Relaxed structures from a DFT study of the reaction Ge2H6(g) + H* → GeH3* + GeH4(g) (exchange with a surface group; the molecule's Ge atom gives one of its own H atoms to the leaving group, and takes the surface's) at a surface Si atom on H-covered Si(111)

They can include metastable forms and reference structures, such as a clean host or a free molecule. Learned potentials proposed many of the starting structures, and made any amorphous part.

A slab (H18Si72), relaxed in r2SCAN+rVV10 with the first 27 atoms held:
90
Lattice="11.5311 0 0 -5.7655 9.9862 0 0 0 32.5" pbc="T T F"
H 0 0 6
H 3.844 0 6
H 7.687 0 6
H -1.922 3.329 6
H 1.922 3.329 6
H 5.765 3.329 6
H -3.844 6.657 6
H 0 6.657 6
H 3.844 6.657 6
Si 0 0 7.49
Si 3.844 0 7.49
Si 7.687 0 7.49
Si -1.922 3.329 7.49
Si 1.922 3.329 7.49
Si 5.765 3.329 7.49
Si -3.844 6.657 7.49
Si 0 6.657 7.49
Si 3.844 6.657 7.49
Si 0 2.219 8.275
Si 3.844 2.219 8.275
Si 7.687 2.219 8.275
Si -1.922 5.548 8.275
Si 1.922 5.548 8.275
Si 5.766 5.548 8.275
Si -3.844 8.877 8.275
Si 0 8.877 8.275
Si 3.844 8.877 8.275
Si 0 2.218 10.624
Si 3.845 2.219 10.624
Si 7.687 2.22 10.625
Si -1.923 5.549 10.625
Si 1.923 5.549 10.623
Si 5.766 5.549 10.624
Si -3.844 8.878 10.624
Si -0.001 8.877 10.625
Si 3.845 8.877 10.624
Si 1.923 1.11 11.41
Si 5.766 1.11 11.409
Si 9.61 1.11 11.409
Si 0.001 4.439 11.408
Si 3.844 4.438 11.41
Si 7.688 4.439 11.41
Si -1.921 7.767 11.409
Si 1.923 7.769 11.41
Si 5.765 7.767 11.41
Si 1.924 1.112 13.763
Si 5.767 1.11 13.762
Si 9.609 1.11 13.762
Si 0.001 4.438 13.761
Si 3.845 4.44 13.762
Si 7.687 4.439 13.762
Si -1.921 7.769 13.762
Si 1.922 7.769 13.763
Si 5.768 7.77 13.763
Si 0.002 0.002 14.549
Si 3.845 0.001 14.549
Si 7.689 0.001 14.549
Si -1.921 3.329 14.548
Si 1.922 3.33 14.549
Si 5.767 3.329 14.55
Si -3.843 6.658 14.55
Si 0.001 6.658 14.547
Si 3.846 6.658 14.549
Si 0.003 0.003 16.901
Si 3.845 0.002 16.901
Si 7.689 0.001 16.903
Si -1.921 3.33 16.898
Si 1.924 3.331 16.901
Si 5.766 3.33 16.902
Si -3.842 6.659 16.902
Si 0.002 6.657 16.899
Si 3.846 6.66 16.901
Si 0.001 2.222 17.664
Si 3.846 2.22 17.666
Si 7.69 2.221 17.664
Si -1.919 5.548 17.662
Si 5.768 5.549 17.664
Si 1.925 5.551 17.664
Si -3.841 8.878 17.665
Si 0.001 8.876 17.663
Si 3.847 8.88 17.664
H 0.003 2.222 19.16
H 3.843 2.219 19.162
H 7.691 2.225 19.16
H -1.918 5.548 19.159
H 5.768 5.548 19.16
H 1.926 5.554 19.16
H -3.843 8.878 19.161
H 0.002 8.875 19.159
H 3.85 8.878 19.16

A slab (Ge2H24Si72), relaxed in r2SCAN+rVV10 with the first 27 atoms held:
98
Lattice="11.5311 0 0 -5.7655 9.9862 0 0 0 32.5" pbc="T T F"
H 0 0 6
H 3.844 0 6
H 7.687 0 6
H -1.922 3.329 6
H 1.922 3.329 6
H 5.765 3.329 6
H -3.844 6.657 6
H 0 6.657 6
H 3.844 6.657 6
Si 0 0 7.49
Si 3.844 0 7.49
Si 7.687 0 7.49
Si -1.922 3.329 7.49
Si 1.922 3.329 7.49
Si 5.765 3.329 7.49
Si -3.844 6.657 7.49
Si 0 6.657 7.49
Si 3.844 6.657 7.49
Si 0 2.219 8.275
Si 3.844 2.219 8.275
Si 7.687 2.219 8.275
Si -1.922 5.548 8.275
Si 1.922 5.548 8.275
Si 5.766 5.548 8.275
Si -3.844 8.877 8.275
Si 0 8.877 8.275
Si 3.844 8.877 8.275
Si 0 2.219 10.624
Si 3.844 2.219 10.624
Si 7.688 2.218 10.624
Si -1.921 5.547 10.624
Si 1.922 5.547 10.625
Si 5.766 5.547 10.624
Si -3.843 8.876 10.623
Si 0.001 8.876 10.624
Si 3.844 8.876 10.624
Si 1.923 1.109 11.409
Si 5.767 1.109 11.411
Si 9.61 1.109 11.411
Si 0.001 4.437 11.411
Si 3.845 4.437 11.411
Si 7.688 4.437 11.411
Si -1.921 7.766 11.408
Si 1.923 7.766 11.411
Si 5.767 7.766 11.408
Si 1.923 1.107 13.762
Si 5.767 1.108 13.764
Si 9.611 1.108 13.764
Si 0.001 4.436 13.764
Si 3.845 4.436 13.764
Si 7.689 4.436 13.764
Si -1.921 7.765 13.76
Si 1.924 7.765 13.764
Si 5.768 7.765 13.76
Si -3.841 6.655 14.547
Si 0 6.656 14.546
Si 3.848 6.656 14.547
Si -5.763 9.983 14.548
Si -1.92 9.983 14.547
Si -1.92 3.326 14.552
Si 1.924 3.325 14.55
Si 5.768 3.326 14.552
Si 1.924 9.984 14.55
Si -1.919 3.325 16.905
Si 1.924 3.322 16.903
Si 5.768 3.325 16.905
Si -3.841 6.654 16.899
Si -0.003 6.657 16.898
Si 3.851 6.657 16.899
Si -5.763 9.982 16.9
Si -1.919 9.982 16.899
Si 1.924 9.984 16.902
Si 1.924 5.548 17.64
Si 0.002 2.213 17.665
Si 3.848 2.212 17.664
Si 7.691 2.216 17.667
Si -1.92 5.545 17.665
Si 5.77 5.545 17.666
Si -3.84 8.873 17.662
Si 0.003 8.874 17.664
Si 3.847 8.874 17.665
H 1.922 5.561 19.133
H 0.003 2.203 19.16
H 3.847 2.201 19.16
H 7.691 2.214 19.162
H -1.924 5.55 19.161
H 5.776 5.549 19.161
H -3.839 8.873 19.158
H 0.001 8.874 19.16
H 3.848 8.874 19.16
H 0.191 4.214 20.931
H 3.668 4.196 20.888
H 3.689 6.654 21.128
H 0.212 6.674 21.155
Ge 3.151 5.359 21.728
Ge 0.742 5.375 21.752
H 3.701 5.215 23.144
H 0.219 5.248 23.18

A slab (Ge2H24Si72), relaxed in r2SCAN+rVV10 with the first 27 atoms held:
98
Lattice="11.5311 0 0 -5.7655 9.9862 0 0 0 32.5" pbc="T T F"
H 0 0 6
H 3.844 0 6
H 7.687 0 6
H -1.922 3.329 6
H 1.922 3.329 6
H 5.765 3.329 6
H -3.844 6.657 6
H 0 6.657 6
H 3.844 6.657 6
Si 0 0 7.49
Si 3.844 0 7.49
Si 7.687 0 7.49
Si -1.922 3.329 7.49
Si 1.922 3.329 7.49
Si 5.765 3.329 7.49
Si -3.844 6.657 7.49
Si 0 6.657 7.49
Si 3.844 6.657 7.49
Si 0 2.219 8.275
Si 3.844 2.219 8.275
Si 7.687 2.219 8.275
Si -1.922 5.548 8.275
Si 1.922 5.548 8.275
Si 5.766 5.548 8.275
Si -3.844 8.877 8.275
Si 0 8.877 8.275
Si 3.844 8.877 8.275
Si 0 2.218 10.624
Si 3.844 2.219 10.624
Si 7.687 2.219 10.625
Si -1.923 5.547 10.624
Si 1.923 5.547 10.624
Si 5.765 5.547 10.624
Si -3.846 8.877 10.623
Si -0.001 8.877 10.625
Si 3.844 8.876 10.624
Si 1.922 1.109 11.41
Si 5.765 1.11 11.412
Si 9.609 1.109 11.409
Si 0.001 4.437 11.408
Si 3.845 4.437 11.413
Si 7.687 4.437 11.411
Si -1.923 7.767 11.407
Si 1.922 7.766 11.408
Si 5.765 7.766 11.41
Si 1.921 1.109 13.763
Si 5.765 1.109 13.766
Si 9.61 1.108 13.762
Si 0.001 4.437 13.76
Si 3.846 4.435 13.767
Si 7.686 4.436 13.765
Si -1.925 7.767 13.758
Si 1.922 7.765 13.76
Si 5.765 7.766 13.763
Si -1.92 3.327 14.545
Si 1.922 3.327 14.55
Si -3.844 6.656 14.548
Si -0.003 6.657 14.54
Si 3.844 6.656 14.549
Si -1.922 9.984 14.548
Si 1.923 9.983 14.545
Si 5.767 3.326 14.561
Si -5.765 9.984 14.55
Si -1.918 3.327 16.896
Si 1.922 3.328 16.902
Si 5.769 3.325 16.919
Si -0.006 6.659 16.888
Si 3.842 6.656 16.901
Si 7.687 6.656 16.9
Si -5.765 9.984 16.903
Si -1.922 9.984 16.899
Si 1.923 9.981 16.895
Si 0.001 2.217 17.664
Si 3.841 2.214 17.667
Si 7.698 2.211 17.661
Si -1.922 5.545 17.659
Si 5.765 5.549 17.667
Si 1.913 5.551 17.651
Si -3.843 8.874 17.664
Si 0.001 8.874 17.659
Si 3.844 8.874 17.664
H 1.891 5.564 19.143
H -0.001 2.219 19.16
H 3.828 2.2 19.162
H 7.728 2.193 19.155
H -1.916 5.546 19.155
H 5.767 5.569 19.163
H -3.841 8.874 19.16
H 0.003 8.87 19.155
H 3.841 8.874 19.159
H 6.043 3.186 20.573
H 2.402 3.792 21.09
H 3.551 5.983 21.133
Ge 3.414 4.644 21.849
Ge 5.533 3.529 21.967
H 6.56 4.425 22.65
H 5.409 2.236 22.766
H 2.876 4.9 23.253

A slab (Ge2H24Si72), relaxed in r2SCAN+rVV10 with the first 27 atoms held:
98
Lattice="11.5311 0 0 -5.7655 9.9862 0 0 0 32.5" pbc="T T F"
H 0 0 6
H 3.844 0 6
H 7.687 0 6
H -1.922 3.329 6
H 1.922 3.329 6
H 5.765 3.329 6
H -3.844 6.657 6
H 0 6.657 6
H 3.844 6.657 6
Si 0 0 7.49
Si 3.844 0 7.49
Si 7.687 0 7.49
Si -1.922 3.329 7.49
Si 1.922 3.329 7.49
Si 5.765 3.329 7.49
Si -3.844 6.657 7.49
Si 0 6.657 7.49
Si 3.844 6.657 7.49
Si 0 2.219 8.275
Si 3.844 2.219 8.275
Si 7.687 2.219 8.275
Si -1.922 5.548 8.275
Si 1.922 5.548 8.275
Si 5.766 5.548 8.275
Si -3.844 8.877 8.275
Si 0 8.877 8.275
Si 3.844 8.877 8.275
Si -0.001 2.219 10.624
Si 3.844 2.219 10.625
Si 7.687 2.22 10.625
Si -1.923 5.549 10.625
Si 1.922 5.549 10.624
Si 5.766 5.55 10.625
Si -3.844 8.878 10.624
Si -0.001 8.878 10.625
Si 3.844 8.877 10.624
Si 1.923 1.109 11.41
Si 5.766 1.111 11.41
Si 9.609 1.111 11.41
Si -0.001 4.439 11.41
Si 3.845 4.439 11.41
Si 7.688 4.44 11.411
Si -1.922 7.768 11.41
Si 1.922 7.769 11.41
Si 5.766 7.769 11.41
Si 1.923 1.11 13.763
Si 5.767 1.112 13.763
Si 9.608 1.111 13.764
Si -0.001 4.438 13.763
Si 3.844 4.44 13.762
Si 7.687 4.44 13.765
Si -1.923 7.77 13.762
Si 1.921 7.769 13.763
Si 5.768 7.77 13.763
Si 1.921 3.328 14.546
Si -0.002 6.66 14.546
Si 3.846 6.659 14.548
Si 0.002 0.001 14.552
Si 3.845 0.003 14.552
Si 7.688 0.002 14.55
Si -1.922 3.329 14.551
Si 5.766 3.331 14.551
Si -3.844 6.658 14.553
Si 0.001 0.002 16.905
Si 3.844 0.003 16.905
Si 7.688 0.001 16.905
Si -1.921 3.331 16.903
Si 1.922 3.328 16.897
Si 5.767 3.33 16.904
Si -3.843 6.659 16.906
Si -0.003 6.661 16.897
Si 3.845 6.66 16.899
Si 1.92 5.55 17.647
Si 0.002 2.222 17.666
Si 3.845 2.223 17.667
Si 7.689 2.22 17.667
Si -1.919 5.549 17.666
Si 5.765 5.55 17.666
Si -3.843 8.879 17.668
Si 0 8.877 17.667
Si 3.844 8.877 17.667
H 1.92 5.55 19.141
H 0.005 2.224 19.162
H 3.839 2.229 19.163
H 7.69 2.222 19.163
H -1.912 5.551 19.163
H 5.763 5.551 19.163
H -3.844 8.878 19.164
H 0 8.875 19.163
H 3.841 8.871 19.163
H 3.246 6.341 21.414
H 1.919 4.256 21.486
H 0.779 6.444 21.565
Ge 2.015 5.679 22.027
Ge 2.172 5.659 24.42
H 3.424 4.91 24.857
H 0.959 4.96 25.024
H 2.237 7.076 24.976

A slab (GeH20Si72), relaxed in r2SCAN+rVV10 with the first 27 atoms held:
93
Lattice="11.5311 0 0 -5.7655 9.9862 0 0 0 32.5" pbc="T T F"
H 0 0 6
H 3.844 0 6
H 7.687 0 6
H -1.922 3.329 6
H 1.922 3.329 6
H 5.765 3.329 6
H -3.844 6.657 6
H 0 6.657 6
H 3.844 6.657 6
Si 0 0 7.49
Si 3.844 0 7.49
Si 7.687 0 7.49
Si -1.922 3.329 7.49
Si 1.922 3.329 7.49
Si 5.765 3.329 7.49
Si -3.844 6.657 7.49
Si 0 6.657 7.49
Si 3.844 6.657 7.49
Si 0 2.219 8.275
Si 3.844 2.219 8.275
Si 7.687 2.219 8.275
Si -1.922 5.548 8.275
Si 1.922 5.548 8.275
Si 5.766 5.548 8.275
Si -3.844 8.877 8.275
Si 0 8.877 8.275
Si 3.844 8.877 8.275
Si 0 2.218 10.624
Si 3.845 2.218 10.624
Si 7.688 2.219 10.624
Si -1.922 5.547 10.625
Si 1.923 5.547 10.624
Si 5.767 5.549 10.624
Si -3.842 8.876 10.623
Si 0.001 8.877 10.625
Si 3.844 8.876 10.624
Si 1.924 1.108 11.408
Si 5.767 1.109 11.409
Si 9.61 1.109 11.41
Si 0.001 4.438 11.41
Si 3.846 4.437 11.41
Si 7.688 4.438 11.411
Si -1.92 7.766 11.409
Si 1.923 7.767 11.41
Si 5.767 7.767 11.408
Si 1.925 1.109 13.76
Si 5.769 1.11 13.763
Si 9.61 1.108 13.762
Si 0.001 4.436 13.763
Si 3.846 4.438 13.762
Si 7.688 4.436 13.764
Si -1.92 7.766 13.759
Si 1.923 7.766 13.763
Si 5.769 7.766 13.76
Si 3.846 -0.001 14.545
Si -1.92 3.327 14.55
Si 1.923 3.326 14.546
Si -3.842 6.656 14.546
Si 0.001 6.657 14.547
Si 3.847 6.656 14.547
Si -5.762 9.984 14.545
Si 1.924 9.985 14.55
Si 5.768 3.328 14.553
Si -1.919 3.327 16.901
Si 1.924 3.329 16.898
Si 5.769 3.327 16.907
Si -3.841 6.656 16.897
Si 0.002 6.654 16.899
Si 3.844 6.654 16.899
Si -5.762 9.984 16.897
Si -1.92 9.985 16.896
Si 1.924 9.984 16.904
Si 0.004 2.216 17.662
Si 3.846 2.216 17.663
Si 7.692 2.216 17.666
Si -1.919 5.546 17.663
Si 1.924 5.545 17.672
Si 5.769 5.549 17.663
Si -3.84 8.875 17.66
Si 0 8.874 17.663
Si 3.848 8.874 17.663
H 0.004 2.209 19.158
H 3.839 2.207 19.159
H 7.697 2.218 19.162
H -1.926 5.548 19.159
H 5.778 5.556 19.159
H -3.841 8.874 19.156
H -0.008 8.879 19.159
H 3.854 8.877 19.159
Ge 1.926 5.545 20.049
H 0.681 4.843 20.586
H 3.158 4.816 20.578
H 1.942 6.975 20.582
